Relaxed structures from a DFT study of these cases:
- Al on C's site in Ta2C (P-3m1)
- dissolved Al in Ta2C (P-3m1)
- Al on Ta's site in Ta2C (P-3m1)
- interstitial Al in Ta2C (P-3m1)
- Al migration by the interstitial mechanism in Ta2C (P-3m1)
- Al migration by the vacancy mechanism in Ta2C (P-3m1)

They can include metastable forms and reference structures, such as a clean host or a free molecule. Learned potentials proposed many of the starting structures, and made any amorphous part.

The perfect supercell (36 C and 72 Ta atoms), relaxed in r2SCAN:
108
Lattice="9.3308 5.3872 -4.9424 0 -10.7743 -4.9424 -9.3308 5.3872 -4.9424" pbc="T T T"
Ta -1.561 -0.899 -13.574
Ta 1.549 -0.899 -13.574
Ta -0.006 1.795 -13.575
Ta -3.116 -1.797 -11.137
Ta -0.006 -1.797 -11.137
Ta 3.104 -1.797 -11.137
Ta -1.561 0.897 -11.137
Ta 1.549 0.897 -11.137
Ta -0.006 3.59 -11.137
C -4.671 -2.694 -9.884
C -1.561 -2.694 -9.884
C 1.549 -2.694 -9.884
C 4.66 -2.694 -9.884
C 7.77 -2.695 -9.884
C -3.116 -0.001 -9.884
C -0.006 -0.001 -9.884
C 3.104 -0.001 -9.884
C 6.215 -0.001 -9.884
C -1.561 2.693 -9.884
C 1.549 2.693 -9.884
C 4.66 2.693 -9.884
C -0.006 5.386 -9.884
C 3.104 5.386 -9.884
C 1.549 8.08 -9.884
Ta -4.671 -6.286 -8.632
Ta -1.561 -6.286 -8.632
Ta 1.549 -6.286 -8.632
Ta 4.66 -6.286 -8.632
Ta -6.226 -3.592 -8.632
Ta -3.116 -3.592 -8.632
Ta -0.006 -3.592 -8.632
Ta 3.104 -3.592 -8.632
Ta 6.215 -3.592 -8.632
Ta -7.781 -0.899 -8.632
Ta -4.671 -0.899 -8.632
Ta -1.561 -0.899 -8.632
Ta 1.549 -0.899 -8.632
Ta 4.66 -0.899 -8.632
Ta 7.77 -0.899 -8.632
Ta -6.226 1.795 -8.632
Ta -3.116 1.795 -8.632
Ta -0.006 1.795 -8.632
Ta 3.104 1.795 -8.632
Ta 6.215 1.795 -8.632
Ta -4.671 4.488 -8.632
Ta -1.561 4.488 -8.632
Ta 1.549 4.488 -8.632
Ta 4.66 4.488 -8.632
Ta -3.116 7.182 -8.632
Ta -0.006 7.182 -8.632
Ta 3.104 7.182 -8.632
Ta -3.116 -7.184 -6.194
Ta -0.006 -7.184 -6.194
Ta 3.104 -7.184 -6.194
Ta -4.671 -4.49 -6.194
Ta -1.561 -4.49 -6.194
Ta 1.549 -4.49 -6.194
Ta 4.66 -4.49 -6.194
Ta -6.226 -1.797 -6.194
Ta -3.116 -1.797 -6.194
Ta -0.006 -1.797 -6.194
Ta 3.104 -1.797 -6.194
Ta 6.215 -1.797 -6.194
Ta -7.782 0.897 -6.194
Ta -4.671 0.897 -6.194
Ta -1.561 0.897 -6.194
Ta 1.549 0.897 -6.194
Ta 4.66 0.897 -6.194
Ta 7.77 0.897 -6.194
Ta -6.226 3.591 -6.194
Ta -3.116 3.591 -6.194
Ta -0.006 3.591 -6.194
Ta 3.104 3.591 -6.194
Ta 6.215 3.59 -6.194
Ta -4.671 6.284 -6.194
Ta -1.561 6.284 -6.194
Ta 1.549 6.284 -6.194
Ta 4.66 6.284 -6.194
C 1.549 -8.082 -4.942
C -0.006 -5.388 -4.942
C 3.104 -5.388 -4.942
C -1.561 -2.695 -4.942
C 1.549 -2.695 -4.942
C 4.66 -2.695 -4.942
C -3.116 -0.001 -4.942
C -0.006 -0.001 -4.942
C 3.104 -0.001 -4.942
C 6.215 -0.001 -4.942
C -4.671 2.693 -4.942
C -1.561 2.693 -4.942
C 1.549 2.693 -4.942
C 4.66 2.693 -4.942
C 7.77 2.693 -4.942
C -6.226 5.386 -4.942
C -3.116 5.386 -4.942
C -0.006 5.386 -4.942
C 3.104 5.386 -4.942
C 6.215 5.386 -4.942
C 9.325 5.386 -4.942
Ta -0.006 -3.592 -3.69
Ta -1.561 -0.899 -3.69
Ta 1.549 -0.899 -3.69
Ta -3.116 1.795 -3.69
Ta -0.006 1.795 -3.69
Ta 3.104 1.795 -3.69
Ta -0.006 -1.797 -1.252
Ta -1.561 0.897 -1.252
Ta 1.549 0.897 -1.252
